Relaxed structures from a DFT study of interstitial Ti in SiC (P63mc)

They can include metastable forms and reference structures, such as a clean host or a free molecule. Learned potentials proposed many of the starting structures, and made any amorphous part.

A periodic cell (C48Si48Ti, charge +4), relaxed in r2SCAN:
97
Lattice="0 0 10.0772 9.2335 5.3309 0 0 10.6619 0" pbc="T T T"
Si 1.535 2.71 0.012
Si 9.211 5.344 0
Si 1.535 7.977 0.003
Si 4.649 7.978 0.012
Si 3.093 10.676 -0.001
Si 7.654 13.309 0.013
C 1.534 2.685 1.879
C 4.615 2.67 1.865
C 3.074 5.33 1.864
C 6.147 5.335 1.864
C 9.217 5.34 1.882
C 1.534 7.988 1.884
C 4.625 7.992 1.879
C 7.686 8.001 1.864
C 3.082 10.67 1.881
C 6.156 10.665 1.865
C 9.227 10.661 1.865
C 7.677 13.32 1.879
Si 1.532 9.777 2.417
Si 3.076 1.808 2.469
Si 4.611 4.445 2.49
Si 7.661 4.433 2.469
Si 1.533 4.458 2.5
Si 3.094 7.092 2.47
Si 6.16 7.104 2.5
Si 9.223 7.14 2.47
Si 4.637 9.767 2.47
Si 7.69 9.775 2.491
Si 6.139 12.434 2.499
Si 9.206 12.422 2.473
C 1.53 9.779 4.347
C 3.085 1.83 4.37
C 4.613 4.444 4.386
C 7.64 4.431 4.37
C 1.536 4.451 4.397
C 3.108 7.077 4.371
C 6.152 7.108 4.396
C 9.215 7.162 4.371
C 4.659 9.763 4.371
C 7.691 9.776 4.388
C 6.149 12.438 4.396
C 9.195 12.407 4.373
Si 9.056 5.434 4.858
Si 1.536 7.807 4.862
Si 3.244 10.765 4.86
Si 1.535 2.687 5.01
Si 4.637 2.691 5.014
Si 3.086 5.303 5.014
Si 6.118 5.342 5.016
Si 4.628 7.991 5.011
Si 7.665 8.023 5.016
Si 9.22 10.632 5.015
Si 6.184 10.671 5.014
Si 7.675 13.321 5.009
Ti 1.53 9.777 6.273
C 1.536 2.724 6.902
C 4.602 2.671 6.9
C 3.087 5.343 6.901
C 6.153 5.322 6.903
C 9.196 5.355 6.916
C 1.539 7.96 6.92
C 4.66 7.972 6.904
C 7.704 8.006 6.903
C 3.104 10.683 6.919
C 6.147 10.653 6.901
C 9.221 10.672 6.903
C 7.645 13.302 6.901
Si 3.09 3.579 7.553
Si 6.127 3.558 7.553
Si 1.537 6.144 7.569
Si 4.627 6.199 7.554
Si 7.625 6.262 7.567
Si 6.179 8.89 7.553
Si 9.216 8.911 7.554
Si 7.679 11.529 7.553
Si 4.675 11.59 7.566
Si 1.537 1.089 7.682
Si 3.245 8.789 7.685
Si 9.058 14.12 7.683
C 3.076 3.56 9.434
C 6.15 3.555 9.434
C 1.535 6.22 9.439
C 4.617 6.22 9.436
C 7.691 6.223 9.438
C 6.156 8.887 9.435
C 9.23 8.892 9.436
C 4.616 11.556 9.438
C 7.689 11.552 9.435
C 1.536 0.911 9.49
C 3.091 8.878 9.492
C 9.214 14.208 9.49
Si 4.612 2.678 10.064
Si 3.082 5.33 10.064
Si 6.146 5.327 10.064
Si 7.692 8.008 10.064
Si 6.158 10.659 10.065
Si 9.22 10.661 10.065

A periodic cell (C48Si48Ti, atomic moments summing to 1.3 μB), relaxed in r2SCAN:
97
Lattice="0 0 10.0772 9.2335 5.3309 0 0 10.6619 0" pbc="T T T"
Si 1.531 2.664 0.014
Si 3.078 5.303 0
Si 6.137 5.312 0.004
Si 9.169 5.345 0.044
Si 4.62 7.97 0.037
Si 7.681 7.986 0.003
Si 6.158 10.639 0.001
Si 9.217 10.637 0.006
Si 4.61 13.316 0.007
Si 7.672 13.299 0.013
Si 1.547 7.893 0.097
Si 3.152 10.672 0.099
C 1.53 2.653 1.895
C 3.072 5.303 1.877
C 6.15 5.304 1.887
C 1.516 7.958 1.944
C 4.632 7.963 1.915
C 7.692 7.976 1.886
C 6.156 10.642 1.877
C 9.22 10.64 1.89
C 3.078 10.666 1.944
C 4.607 13.312 1.889
C 7.681 13.302 1.895
C 9.219 15.976 1.9
Si 3.07 1.778 2.548
Si 1.53 4.432 2.519
Si 4.609 4.423 2.524
Si 3.084 7.07 2.525
Si 6.163 7.077 2.53
Si 9.225 7.095 2.528
Si 4.63 9.749 2.523
Si 1.525 9.757 2.525
Si 7.685 9.75 2.524
Si 6.138 12.412 2.518
Si 9.208 12.406 2.547
Si 7.679 15.078 2.528
C 1.529 4.438 4.407
C 4.611 4.418 4.418
C 3.081 7.053 4.386
C 6.17 7.073 4.402
C 9.228 7.093 4.42
C 1.504 9.771 4.39
C 4.644 9.762 4.383
C 7.69 9.755 4.418
C 3.064 12.421 4.421
C 6.135 12.412 4.407
C 9.225 12.422 4.421
C 7.684 15.079 4.421
Si 1.534 2.667 5.008
Si 3.074 5.312 5.033
Si 6.148 5.31 5.039
Si 1.582 8.004 5.028
Si 4.609 7.978 4.999
Si 7.688 7.977 5.039
Si 3.073 10.587 5.029
Si 6.147 10.638 5.033
Si 9.225 10.653 5.039
Si 4.6 13.303 5.039
Si 7.673 13.295 5.008
Si 9.226 15.973 5.029
Si 3.161 8.814 6.824
C 4.592 2.653 6.928
C 1.518 2.753 6.893
C 3.07 5.334 6.928
C 6.154 5.299 6.929
C 1.442 7.946 6.919
C 4.726 7.906 6.888
C 7.7 7.976 6.927
C 0.001 10.637 6.939
C 6.125 10.629 6.93
C 3.049 10.738 6.916
C 9.209 10.655 6.93
C 7.592 13.263 6.894
Si 1.528 1.063 7.496
Si 9.064 14.105 7.485
Si 6.11 3.538 7.557
Si 3.08 3.566 7.557
Si 1.518 6.201 7.569
Si 4.626 6.193 7.567
Si 7.681 6.204 7.563
Si 6.162 8.852 7.565
Si 9.202 8.897 7.556
Si 4.601 11.544 7.569
Si 7.661 11.506 7.558
Ti 1.721 9.649 8.446
C 3.073 3.534 9.449
C 7.688 11.531 9.45
C 1.518 0.906 9.48
C 1.53 6.176 9.462
C 4.607 6.2 9.457
C 7.666 6.212 9.453
C 6.147 8.867 9.456
C 9.223 8.868 9.452
C 4.631 11.544 9.463
C 6.148 14.199 9.453
C 9.191 14.19 9.477
C 3.095 8.855 9.665

A periodic cell (C92Si92Ti, charge -1, atomic moments summing to 0.7 μB), relaxed in r2SCAN:
185
Lattice="1.5389 7.9964 10.0772 10.7724 7.9964 0 -9.2335 10.6619 0" pbc="T T T"
Si 1.542 2.667 0.002
Si -3.075 5.327 0.008
Si 0.004 5.338 0
Si -4.618 7.992 0.011
Si -1.539 7.998 0.009
Si 4.673 7.957 -0.001
Si 7.633 7.959 0.002
Si 10.759 8 0.007
Si -6.16 10.661 0.008
Si -3.078 10.664 0.006
Si -0.003 10.662 0.004
Si -1.541 13.334 0
Si 1.533 13.328 0
Si 4.612 13.324 0.006
Si 3.075 15.995 0.009
Si 6.156 7.019 1.796
C 2.987 10.731 1.847
C 9.324 10.728 1.849
C 1.562 2.674 1.889
C 0.017 5.349 1.888
C 3.084 5.341 1.89
C -4.622 7.995 1.895
C -1.551 7.996 1.894
C 1.514 8.004 1.888
C 4.494 8.064 1.887
C 7.813 8.062 1.888
C 6.15 10.637 1.907
C -6.15 10.659 1.894
C -3.083 10.663 1.892
C -0.019 10.664 1.89
C -4.618 13.319 1.886
C -1.534 13.323 1.889
C 1.52 13.348 1.888
C 4.614 13.326 1.893
C 7.693 13.324 1.894
C -3.079 15.861 1.85
C -0.008 16.005 1.895
C 3.074 15.989 1.895
C 1.566 18.66 1.895
Si 1.553 4.448 2.521
Si -1.515 4.479 2.517
Si -3.085 7.108 2.523
Si -0.007 7.118 2.518
Si 3.05 7.124 2.534
Si -4.617 9.773 2.522
Si -1.552 9.774 2.521
Si 1.503 9.773 2.522
Si 4.432 9.846 2.465
Si 7.886 9.837 2.475
Si 10.813 9.774 2.522
Si -6.143 12.436 2.52
Si -3.077 12.444 2.518
Si -0.008 12.441 2.521
Si 6.153 12.428 2.528
Si 3.051 12.477 2.517
Si -4.617 15.093 2.527
Si -1.541 15.095 2.531
Si 1.527 15.118 2.526
Si 4.614 15.104 2.524
Si 0.027 17.785 2.538
Si 3.089 17.768 2.521
Ti 6.153 8.659 3.396
C 1.544 4.437 4.412
C -0.01 7.109 4.412
C 3.041 7.094 4.429
C -4.616 9.773 4.413
C -1.549 9.775 4.412
C 1.519 9.775 4.418
C 4.569 9.799 4.435
C 7.744 9.794 4.438
C -6.146 12.436 4.416
C -3.077 12.443 4.413
C -0.006 12.439 4.417
C 3.063 12.438 4.409
C 6.154 12.447 4.414
C 9.244 12.439 4.409
C -4.616 15.104 4.424
C -1.54 15.104 4.426
C 1.538 15.102 4.42
C 4.612 15.102 4.414
C 7.691 15.103 4.414
C 0.035 17.755 4.432
C 3.089 17.767 4.417
C 1.558 20.435 4.417
C -3.073 17.745 4.639
Si 0.009 5.331 5.032
Si -1.545 7.998 5.038
Si 1.518 8 5.049
Si -3.082 10.667 5.034
Si -0.015 10.663 5.043
Si 3.057 10.663 5.048
Si 9.255 10.663 5.047
Si -4.613 13.327 5.043
Si -1.543 13.329 5.045
Si 1.531 13.328 5.041
Si 4.605 13.324 5.032
Si 7.7 13.325 5.035
Si -6.158 15.983 5.047
Si 0.002 15.984 5.05
Si 3.077 15.992 5.042
Si 6.151 15.992 5.037
Si 1.558 18.658 5.046
Si 4.623 18.657 5.042
Si 3.091 21.322 5.04
Si 4.55 7.941 5.118
Si 6.151 10.691 5.061
Si -3.079 15.987 5.085
Si -1.476 18.603 5.123
C 1.529 7.998 6.934
C 6.153 10.649 6.931
C -3.08 10.668 6.914
C -0.008 10.664 6.93
C 3.065 10.661 6.934
C -4.615 13.326 6.934
C -1.542 13.326 6.936
C 1.534 13.33 6.928
C 4.606 13.316 6.91
C 7.697 13.318 6.915
C 10.783 13.324 6.911
C -6.155 15.991 6.937
C 0 15.991 6.939
C 3.077 15.991 6.927
C 6.152 15.989 6.918
C 9.23 15.992 6.92
C 1.547 18.659 6.934
C 4.621 18.657 6.929
C 0.016 21.323 6.93
C 3.085 21.325 6.928
C -3.078 15.971 6.973
C -4.646 18.661 6.983
C -1.512 18.662 6.983
Si 6.145 14.205 7.538
Si 9.243 14.209 7.541
Si 7.691 16.889 7.544
Si -0.008 8.885 7.567
Si 3.056 8.891 7.586
Si 4.61 11.545 7.557
Si 7.701 11.539 7.554
Si -1.546 11.55 7.561
Si 1.533 11.555 7.558
Si -3.079 14.206 7.583
Si -0.004 14.214 7.566
Si 3.077 14.214 7.556
Si -7.696 16.882 7.562
Si -4.619 16.871 7.583
Si -1.539 16.871 7.583
Si 1.541 16.881 7.564
Si 4.616 16.878 7.564
Si -3.079 19.539 7.57
Si 3.082 19.549 7.554
Si 6.158 19.546 7.558
Si 0.019 19.555 7.583
Si 1.547 22.217 7.56
Si 4.62 22.212 7.565
C 1.547 11.559 9.445
C 6.124 14.188 9.405
C 9.263 14.192 9.407
C 4.622 16.875 9.445
C 7.691 16.914 9.413
C 10.761 16.877 9.45
C 3.068 19.551 9.442
C -1.537 22.198 9.429
C 3.068 8.886 9.472
C 4.617 11.544 9.452
C -1.539 11.552 9.459
C -3.079 14.207 9.473
C -0.001 14.218 9.46
C 3.077 14.219 9.451
C -4.618 16.877 9.471
C -1.54 16.878 9.47
C 1.537 16.882 9.457
C -3.081 19.541 9.46
C 0.006 19.549 9.468
C 6.153 19.547 9.456
C 1.542 22.214 9.454
C 4.614 22.213 9.46
C 3.08 24.88 9.458
Si 0.013 10.662 10.044
Si 7.695 13.349 10.038
Si 4.602 18.657 10.041
Si 4.616 13.325 10.07
Si 3.085 15.997 10.075
Si 7.693 18.649 10.076
Si -3.071 21.324 10.074
Si 1.539 23.992 10.074

A periodic cell (C48Si48Ti, charge +4), relaxed in HSE06:
97
Lattice="0 0 10.0772 9.2335 5.3309 0 0 10.6619 0" pbc="T T T"
Si 3.082 5.342 -0.001
Si 4.615 8.002 -0.001
Si 6.158 10.675 -0.001
Si 9.229 10.673 -0.001
Si 7.695 13.334 -0.001
C 4.709 2.729 1.848
C 1.538 7.897 1.849
C 7.599 8.06 1.849
C 0.022 0.023 1.915
C 1.537 2.647 1.914
C 3.083 5.321 1.892
C 6.17 5.354 1.892
C 4.596 8.01 1.892
C 3.053 10.685 1.913
C 6.141 10.686 1.892
C 9.227 10.651 1.892
C 7.713 13.343 1.892
Si 3.232 1.876 2.32
Si 9.074 7.207 2.321
Si 1.536 9.601 2.324
Si 7.676 4.442 2.534
Si 1.537 4.47 2.535
Si 4.634 4.484 2.523
Si 3.095 7.084 2.523
Si 6.114 7.117 2.524
Si 4.631 9.773 2.535
Si 7.673 9.816 2.524
Si 6.192 12.448 2.523
Si 9.212 12.414 2.524
Ti 1.538 0.899 3.592
C 3.079 1.789 4.416
C 7.659 4.432 4.421
C 1.538 4.492 4.421
C 4.606 4.451 4.411
C 3.081 7.127 4.413
C 6.158 7.109 4.413
C 9.229 7.119 4.412
C 1.538 9.779 4.412
C 4.651 9.762 4.421
C 7.704 9.783 4.413
C 6.148 12.44 4.411
C 9.228 12.455 4.413
Si 4.66 2.701 5.063
Si 6.133 5.343 5.058
Si 3.09 5.359 5.058
Si 1.538 7.954 5.062
Si 4.624 7.985 5.058
Si 7.649 8.031 5.062
Si 6.178 10.674 5.058
Si 9.219 10.689 5.059
Si 7.685 13.317 5.058
Si 1.539 2.825 5.156
Si 9.102 5.265 5.155
Si 3.207 10.597 5.155
C 4.613 2.673 6.934
C 3.081 5.341 6.933
C 6.152 5.343 6.933
C 1.538 8.01 6.934
C 4.615 8.002 6.933
C 7.697 8.004 6.934
C 6.158 10.674 6.933
C 9.229 10.672 6.934
C 7.695 13.333 6.933
C 1.538 2.683 6.972
C 9.226 5.336 6.971
C 3.084 10.667 6.971
Si 1.539 0.898 7.568
Si 3.095 3.58 7.579
Si 6.167 3.57 7.558
Si 1.539 6.217 7.558
Si 4.617 6.229 7.572
Si 7.672 6.235 7.579
Si 3.084 8.872 7.579
Si 6.145 8.901 7.558
Si 9.217 8.911 7.579
Si 4.64 11.566 7.579
Si 7.695 11.56 7.572
Si 9.227 14.202 7.579
C 6.175 3.575 9.443
C 1.54 6.208 9.443
C 6.137 8.906 9.443
C 1.539 0.899 9.451
C 3.084 3.563 9.467
C 4.617 6.23 9.463
C 7.694 6.236 9.468
C 0.005 8.891 9.468
C 3.074 8.891 9.467
C 9.228 8.893 9.468
C 4.619 11.566 9.467
C 7.695 11.561 9.463
Si 0.001 0.011 10.039
Si 1.539 2.673 10.039
Si 4.649 2.694 10.027
Si 1.539 7.969 10.028
Si 7.662 8.025 10.028
Si 3.076 10.673 10.039
Si 6.153 5.344 10.076

A periodic cell (C48Si48Ti, charge +3, net moment 1 μB), relaxed in HSE06:
97
Lattice="0 0 10.0772 9.2335 5.3309 0 0 10.6619 0" pbc="T T T"
Si 3.081 5.339 0
Si 6.156 5.345 -0.001
Si 4.613 8.002 0
Si 6.156 10.675 -0.001
Si 9.228 10.671 0
Si 7.699 13.336 -0.001
C 4.715 2.732 1.841
C 1.535 7.891 1.845
C 7.592 8.061 1.845
C 0.024 0.024 1.916
C 1.529 2.662 1.909
C 3.082 5.319 1.893
C 6.171 5.354 1.892
C 4.594 8.005 1.892
C 3.061 10.67 1.908
C 6.139 10.687 1.892
C 9.221 10.652 1.892
C 7.713 13.344 1.892
Si 3.241 1.882 2.32
Si 9.056 7.221 2.389
Si 1.539 9.579 2.389
Si 7.685 4.447 2.536
Si 1.532 4.468 2.534
Si 4.637 4.484 2.525
Si 3.091 7.08 2.527
Si 6.112 7.117 2.525
Si 4.626 9.77 2.535
Si 7.668 9.814 2.527
Si 9.211 12.412 2.525
Si 6.192 12.451 2.525
Ti 1.598 0.933 3.501
C 3.099 1.8 4.433
C 7.671 4.439 4.423
C 1.536 4.488 4.423
C 4.611 4.45 4.414
C 3.078 7.118 4.416
C 6.153 7.112 4.414
C 9.2 7.126 4.422
C 1.529 9.751 4.422
C 4.646 9.763 4.423
C 7.694 9.784 4.416
C 6.151 12.445 4.414
C 9.227 12.45 4.414
Si 4.657 2.699 5.068
Si 1.514 2.802 5.138
Si 6.144 5.343 5.054
Si 9.145 5.29 5.121
Si 3.089 5.352 5.055
Si 1.535 7.965 5.06
Si 4.621 7.985 5.055
Si 7.657 8.024 5.06
Si 3.175 10.587 5.138
Si 6.171 10.676 5.055
Si 9.217 10.686 5.055
Si 7.69 13.326 5.054
C 4.618 2.676 6.94
C 3.081 5.339 6.933
C 6.155 5.344 6.932
C 1.539 8.003 6.936
C 4.614 8.001 6.933
C 7.692 8.007 6.936
C 6.155 10.676 6.933
C 9.228 10.671 6.933
C 7.697 13.335 6.932
C 1.536 2.682 6.966
C 9.229 5.338 6.96
C 3.083 10.665 6.966
Si 1.536 0.896 7.568
Si 3.091 3.576 7.575
Si 6.169 3.571 7.558
Si 1.539 6.216 7.558
Si 4.618 6.228 7.569
Si 7.681 6.234 7.573
Si 3.081 8.873 7.577
Si 6.144 8.901 7.558
Si 9.216 8.908 7.577
Si 4.634 11.565 7.575
Si 7.694 11.562 7.569
Si 9.231 14.211 7.573
C 6.177 3.576 9.442
C 1.539 6.207 9.444
C 6.136 8.906 9.444
C 1.541 0.899 9.455
C 3.082 3.562 9.465
C 4.618 6.228 9.462
C 7.696 6.235 9.466
C 0.006 8.893 9.466
C 3.074 8.889 9.465
C 9.227 8.893 9.465
C 4.617 11.565 9.465
C 7.694 11.561 9.462
Si 4.649 2.694 10.024
Si 1.537 7.971 10.032
Si 7.663 8.022 10.032
Si 0.004 0.012 10.059
Si 1.535 2.674 10.051
Si 3.075 10.669 10.051

A periodic cell (C48Si48Ti, charge +2, net moment 2 μB), relaxed in HSE06:
97
Lattice="0 0 10.0772 9.2335 5.3309 0 0 10.6619 0" pbc="T T T"
C 1.529 7.876 1.845
C 7.587 8.046 1.845
C 4.708 13.378 1.843
C 1.53 2.657 1.898
C 3.077 5.306 1.89
C 6.159 5.339 1.89
C 4.588 7.99 1.89
C 9.216 10.637 1.89
C 3.068 10.655 1.898
C 6.135 10.671 1.89
C 7.705 13.324 1.89
C 9.228 15.988 1.9
Si 9.046 7.201 2.406
Si 1.527 9.563 2.406
Si 3.243 12.533 2.387
Si 1.528 4.446 2.53
Si 4.629 4.467 2.526
Si 3.083 7.065 2.526
Si 6.106 7.104 2.526
Si 4.616 9.76 2.53
Si 7.662 9.797 2.526
Si 6.184 12.435 2.526
Si 9.207 12.396 2.526
Si 7.676 15.092 2.53
Ti 1.535 11.546 3.413
C 4.608 4.436 4.414
C 1.528 4.462 4.418
C 3.069 7.098 4.416
C 6.142 7.1 4.415
C 9.181 7.121 4.444
C 1.526 9.72 4.444
C 4.629 9.753 4.418
C 7.683 9.769 4.415
C 6.147 12.432 4.414
C 9.222 12.429 4.415
C 3.105 12.453 4.449
C 7.661 15.083 4.419
Si 3.079 5.33 5.048
Si 6.136 5.329 5.048
Si 4.607 7.977 5.048
Si 6.157 10.661 5.048
Si 9.214 10.661 5.049
Si 7.684 13.309 5.048
Si 1.53 2.751 5.108
Si 1.529 7.955 5.063
Si 7.655 8.006 5.062
Si 3.149 10.609 5.108
Si 4.637 13.337 5.064
Si 9.144 15.939 5.108
C 3.073 5.321 6.929
C 6.147 5.328 6.93
C 1.53 7.981 6.94
C 4.604 7.987 6.93
C 7.679 7.993 6.94
C 6.147 10.66 6.929
C 9.221 10.652 6.93
C 4.614 13.324 6.94
C 7.69 13.318 6.93
C 1.529 2.665 6.956
C 3.075 10.651 6.956
C 9.22 15.983 6.956
Si 3.08 3.555 7.57
Si 1.531 6.198 7.556
Si 4.609 6.213 7.564
Si 7.675 6.218 7.57
Si 3.071 8.864 7.57
Si 6.135 8.886 7.556
Si 9.214 8.886 7.57
Si 1.531 11.544 7.565
Si 4.621 11.549 7.57
Si 7.687 11.544 7.564
Si 6.16 14.216 7.556
Si 9.224 14.196 7.57
C 1.532 6.19 9.444
C 6.128 8.89 9.444
C 6.169 14.221 9.442
C 3.076 3.546 9.461
C 4.609 6.213 9.458
C 7.687 6.219 9.461
C 3.066 8.874 9.461
C 9.22 8.877 9.461
C 1.532 11.544 9.455
C 4.61 11.55 9.461
C 7.687 11.544 9.458
C 9.231 14.206 9.461
Si 1.531 7.957 10.033
Si 7.658 8.006 10.033
Si 4.637 13.337 10.03
Si 1.53 2.658 10.061
Si 3.074 5.321 10.076
Si 6.148 5.33 10.075
Si 4.603 7.987 10.076
Si 3.068 10.655 10.06
Si 6.147 10.661 10.076
Si 9.221 10.652 10.076
Si 7.691 13.319 10.076
Si 9.227 15.987 10.062

A periodic cell (C48Si48Ti, charge +1, net moment 3 μB), relaxed in HSE06:
97
Lattice="0 0 10.0772 9.2335 5.3309 0 0 10.6619 0" pbc="T T T"
Si 1.53 2.654 0.002
Si 3.073 5.318 0
Si 6.15 5.33 -0.001
Si 4.6 7.989 0
Si 9.221 10.648 0
Si 3.065 10.657 0.002
Si 6.143 10.661 0
Si 7.693 13.32 -0.001
Si 9.229 15.988 0.001
C 1.528 7.874 1.835
C 7.585 8.046 1.836
C 4.706 13.377 1.836
C 1.53 2.658 1.913
C 3.077 5.305 1.89
C 6.159 5.34 1.89
C 4.586 7.989 1.89
C 9.214 10.636 1.89
C 3.068 10.655 1.913
C 6.135 10.672 1.89
C 7.705 13.323 1.89
C 9.224 15.985 1.911
Si 9.04 7.206 2.441
Si 1.529 9.554 2.441
Si 3.252 12.537 2.447
Si 1.528 4.44 2.534
Si 4.63 4.464 2.525
Si 3.079 7.064 2.525
Si 6.106 7.107 2.525
Si 4.611 9.763 2.535
Si 7.659 9.794 2.525
Si 6.182 12.438 2.525
Si 9.209 12.395 2.525
Si 7.68 15.094 2.533
Ti 1.526 0.88 3.433
C 4.617 4.442 4.415
C 1.53 4.456 4.422
C 3.07 7.089 4.415
C 6.135 7.106 4.415
C 9.142 7.15 4.425
C 1.531 9.671 4.425
C 4.625 9.756 4.422
C 7.675 9.774 4.415
C 6.157 12.437 4.415
C 9.223 12.42 4.415
C 3.151 12.479 4.427
C 7.669 15.088 4.422
Si 3.08 5.322 5.045
Si 6.144 5.334 5.045
Si 4.601 7.981 5.044
Si 6.151 10.666 5.045
Si 9.214 10.653 5.045
Si 7.693 13.313 5.045
Si 1.531 2.718 5.086
Si 1.53 7.949 5.058
Si 7.65 8.01 5.058
Si 3.121 10.626 5.086
Si 4.644 13.341 5.06
Si 9.174 15.957 5.087
C 1.53 2.66 6.946
C 3.075 5.318 6.928
C 6.15 5.331 6.929
C 1.531 7.974 6.942
C 4.6 7.987 6.928
C 7.672 7.998 6.941
C 9.219 10.649 6.929
C 3.071 10.654 6.946
C 6.145 10.663 6.928
C 4.622 13.328 6.943
C 7.693 13.319 6.929
C 9.224 15.985 6.946
Si 3.079 3.55 7.565
Si 1.531 6.193 7.556
Si 4.609 6.213 7.561
Si 7.68 6.22 7.564
Si 3.068 8.869 7.565
Si 6.131 8.888 7.556
Si 9.216 8.881 7.565
Si 1.532 11.544 7.559
Si 4.616 11.55 7.565
Si 7.687 11.544 7.561
Si 6.164 14.218 7.556
Si 9.228 14.2 7.564
C 1.531 6.187 9.441
C 6.125 8.892 9.441
C 6.17 14.222 9.442
C 3.073 3.543 9.46
C 4.609 6.213 9.457
C 7.688 6.218 9.459
C 3.064 8.877 9.459
C 9.222 8.874 9.459
C 1.531 11.544 9.458
C 4.607 11.549 9.46
C 7.687 11.544 9.457
C 9.23 14.208 9.459
Si 1.53 7.957 10.033
Si 7.657 8.005 10.033
Si 4.635 13.336 10.034

A periodic cell (C48Si48Ti, net moment 2 μB), relaxed in HSE06:
97
Lattice="0 0 10.0772 9.2335 5.3309 0 0 10.6619 0" pbc="T T T"
Si 0.009 0.005 0.012
Si 1.535 2.661 0.006
Si 3.073 10.66 0.006
C 4.696 2.712 1.835
C 1.531 7.879 1.828
C 7.588 8.048 1.829
C 0.004 0.003 1.918
C 1.527 2.677 1.913
C 3.082 5.31 1.887
C 6.164 5.339 1.885
C 4.596 7.988 1.886
C 3.084 10.645 1.912
C 9.217 10.647 1.886
C 6.141 10.676 1.887
C 7.707 13.331 1.885
Si 1.528 4.446 2.533
Si 7.695 4.443 2.529
Si 4.634 4.462 2.522
Si 3.083 7.07 2.524
Si 6.115 7.108 2.519
Si 9.054 7.24 2.462
Si 1.567 9.552 2.465
Si 4.615 9.762 2.534
Si 7.664 9.797 2.523
Si 6.181 12.444 2.522
Si 9.213 12.404 2.519
Si 3.239 12.529 2.465
Ti 1.526 0.882 3.442
C 4.633 4.445 4.412
C 7.69 4.439 4.413
C 1.54 4.466 4.418
C 3.081 7.081 4.414
C 6.139 7.115 4.408
C 9.132 7.197 4.418
C 1.569 9.642 4.418
C 4.639 9.761 4.418
C 7.673 9.79 4.413
C 9.232 12.422 4.408
C 3.162 12.484 4.431
C 6.167 12.452 4.412
Si 3.094 5.321 5.039
Si 6.165 5.342 5.036
Si 9.215 5.321 5.047
Si 4.606 7.986 5.036
Si 6.156 10.68 5.038
Si 9.22 10.657 5.036
Si 7.709 13.329 5.036
Si 1.529 2.72 5.069
Si 4.649 2.683 5.056
Si 1.54 7.951 5.052
Si 7.655 8.02 5.051
Si 3.124 10.625 5.071
C 0.006 0.003 6.924
C 1.537 2.669 6.938
C 4.63 2.673 6.942
C 3.086 5.321 6.924
C 6.161 5.338 6.923
C 1.542 7.974 6.94
C 4.609 7.993 6.923
C 7.676 8.009 6.939
C 3.081 10.657 6.939
C 6.151 10.673 6.924
C 9.227 10.656 6.923
C 7.704 13.328 6.923
Si 1.541 0.889 7.547
Si 7.697 6.226 7.55
Si 0.008 8.883 7.55
Si 3.084 3.554 7.559
Si 6.173 3.563 7.551
Si 1.542 6.197 7.551
Si 4.619 6.218 7.554
Si 3.076 8.874 7.559
Si 6.138 8.898 7.551
Si 9.223 8.887 7.558
Si 4.621 11.555 7.56
Si 7.696 11.552 7.554
C 6.176 3.565 9.438
C 1.539 6.191 9.437
C 6.131 8.899 9.437
C 1.543 0.89 9.455
C 3.079 3.549 9.456
C 4.618 6.218 9.451
C 7.7 6.222 9.451
C 0.005 8.888 9.451
C 3.072 8.881 9.455
C 9.228 8.881 9.454
C 4.614 11.554 9.456
C 7.694 11.552 9.451
Si 4.639 2.678 10.035
Si 1.535 7.963 10.031
Si 7.664 8.009 10.031
Si 3.08 5.323 10.076
Si 6.161 5.336 10.073
Si 4.608 7.993 10.075
Si 6.15 10.668 10.076
Si 9.227 10.655 10.075
Si 7.702 13.329 10.073

A periodic cell (C48Si48Ti, charge -1, net moment 1 μB), relaxed in HSE06:
97
Lattice="0 0 10.0772 9.2335 5.3309 0 0 10.6619 0" pbc="T T T"
Si 0.007 0.004 0.013
Si 1.539 2.658 0.016
Si 3.081 5.322 -0.001
Si 4.607 7.997 -0.001
Si 3.073 10.664 0.015
Si 6.15 10.668 -0.001
C 4.707 2.717 1.833
C 1.536 7.896 1.833
C 7.607 8.043 1.833
C 1.544 2.678 1.917
C 3.085 5.318 1.886
C 6.163 5.343 1.885
C 9.221 5.323 1.912
C 4.601 7.993 1.885
C 9.224 10.649 1.885
C 3.094 10.658 1.917
C 6.15 10.674 1.886
C 7.71 13.328 1.885
Si 1.536 4.44 2.532
Si 7.694 4.442 2.531
Si 4.636 4.467 2.524
Si 3.083 7.079 2.524
Si 6.122 7.113 2.522
Si 9.056 7.201 2.492
Si 1.533 9.575 2.487
Si 4.615 9.771 2.532
Si 7.672 9.793 2.524
Si 6.187 12.444 2.524
Si 9.221 12.407 2.522
Si 3.252 12.536 2.48
Ti 1.537 0.888 3.453
C 3.201 1.847 4.435
C 7.679 4.434 4.416
C 1.536 4.456 4.413
C 4.64 4.456 4.412
C -0.001 7.08 4.411
C 3.076 7.079 4.414
C 6.129 7.122 4.411
C 9.1 7.173 4.431
C 1.529 9.631 4.432
C 4.628 9.764 4.413
C 7.668 9.787 4.413
C 6.18 12.453 4.413
Si 1.544 2.69 5.04
Si 3.09 5.313 5.034
Si 6.162 5.35 5.033
Si 4.596 7.992 5.032
Si 9.22 10.646 5.032
Si 3.104 10.652 5.039
Si 6.148 10.682 5.034
Si 7.715 13.324 5.033
Si 4.655 2.688 5.056
Si 9.205 5.315 5.052
Si 1.536 7.953 5.052
Si 7.654 8.016 5.052
C 1.536 2.665 6.926
C 4.636 2.676 6.946
C 3.084 5.319 6.922
C 6.159 5.339 6.923
C 9.232 5.33 6.931
C 1.539 7.969 6.943
C 4.604 7.994 6.922
C 7.67 8.009 6.943
C 3.078 10.659 6.925
C 6.149 10.672 6.922
C 9.226 10.652 6.922
C 7.704 13.326 6.923
Si 3.082 3.549 7.55
Si 4.616 6.219 7.55
Si 1.54 11.55 7.537
Si 7.695 11.549 7.55
Si 6.175 3.564 7.551
Si 1.54 6.194 7.55
Si 7.694 6.227 7.55
Si 0.007 8.881 7.55
Si 3.073 8.881 7.552
Si 6.134 8.898 7.551
Si 9.227 8.881 7.551
Si 4.616 11.555 7.551
C 6.179 3.567 9.438
C 1.54 6.193 9.438
C 4.618 6.22 9.449
C 7.699 6.223 9.45
C 0.006 8.886 9.45
C 6.134 8.898 9.439
C 7.696 11.55 9.449
C 3.08 3.549 9.452
C 3.073 8.885 9.452
C 9.232 8.879 9.452
C 1.541 11.55 9.453
C 4.615 11.554 9.453
Si 4.64 2.679 10.036
Si 1.538 7.968 10.036
Si 7.67 8.009 10.037
Si 6.161 5.338 10.075
Si 9.23 10.653 10.076
Si 7.704 13.328 10.075
